Relaxed structures: Sr4N2HBr

One point defect at a time was put into Sr4N2HBr: H vacancy; Sr vacancy (3-fold site). The perfect cell has 32 atoms. Its lattice was held, and the atoms relaxed.

A neutral H vacancy in Sr4N2HBr (R-3m), 32-atom cell, spin-polarized, relaxed in r2SCAN:
{"group": "R-3m", "cell": {"a": 7.748, "c": 40.892}, "sites": [["Br", "3b", 0, 0, 0.5], ["Br", "9d", 0, 0.5, 0.5], ["H", "9e", 0, 0.5, 0], ["N", "6c", 0, 0, 0.2565], ["N", "18h", 0.0006, 0.5003, 0.2565], ["Sr", "6c", 0, 0, 0.1093], ["Sr", "6c", 0, 0, 0.3767], ["Sr", "18h", 0.0011, 0.5005, 0.1096], ["Sr", "18h", 0.003, 0.5015, 0.3774]]}

A neutral H vacancy in Sr4N2HBr (R-3m), 32-atom cell, spin-polarized, relaxed in PBEsol:
{"group": "R-3m", "cell": {"a": 7.66, "c": 40.508}, "sites": [["Br", "3b", 0, 0, 0.5], ["Br", "9d", 0, 0.5, 0.5], ["H", "9e", 0, 0.5, 0], ["N", "6c", 0, 0, 0.2565], ["N", "18h", 0.0004, 0.5002, 0.2566], ["Sr", "6c", 0, 0, 0.1094], ["Sr", "6c", 0, 0, 0.3763], ["Sr", "18h", 0.0011, 0.5006, 0.1097], ["Sr", "18h", 0.003, 0.5015, 0.3772]]}

A neutral Sr vacancy (3-fold site) in Sr4N2HBr (R-3m), 32-atom cell, spin-polarized, relaxed in r2SCAN:
{"group": "R3m", "cell": {"a": 7.748, "c": 40.892}, "sites": [["Br", "3a", 0, 0, 0], ["Br", "9b", 0.168, 0.3361, 0.3335], ["H", "3a", 0, 0, 0.5024], ["H", "9b", 0.1702, 0.3403, 0.8344], ["N", "3a", 0, 0, 0.2448], ["N", "3a", 0, 0, 0.7576], ["N", "9b", 0.1668, 0.3335, 0.0902], ["N", "9b", 0.1815, 0.3631, 0.5731], ["Sr", "3a", 0, 0, 0.1228], ["Sr", "3a", 0, 0, 0.3894], ["Sr", "3a", 0, 0, 0.8726], ["Sr", "9b", 0.0017, 0.5008, 0.3904], ["Sr", "9b", 0.0024, 0.5012, 0.1227], ["Sr", "9b", 0.1668, 0.3335, 0.2118], ["Sr", "9b", 0.1668, 0.3336, 0.9444]]}

A neutral Sr vacancy (3-fold site) in Sr4N2HBr (R-3m), 32-atom cell, spin-polarized, relaxed in PBEsol:
{"group": "R3m", "cell": {"a": 7.66, "c": 40.508}, "sites": [["Br", "3a", 0, 0, 0.9995], ["Br", "9b", 0.003, 0.5015, 0.9996], ["H", "3a", 0, 0, 0.498], ["H", "9b", 0.0093, 0.5047, 0.4997], ["N", "3a", 0, 0, 0.2421], ["N", "3a", 0, 0, 0.7552], ["N", "9b", 0.0004, 0.5002, 0.243], ["N", "9b", 0.0323, 0.5162, 0.7604], ["Sr", "3a", 0, 0, 0.1288], ["Sr", "3a", 0, 0, 0.6109], ["Sr", "3a", 0, 0, 0.8765], ["Sr", "9b", 0.0015, 0.5008, 0.1212], ["Sr", "9b", 0.1677, 0.3353, 0.943], ["Sr", "9b", 0.1677, 0.3354, 0.7224], ["Sr", "9b", 0.168, 0.336, 0.2101]]}
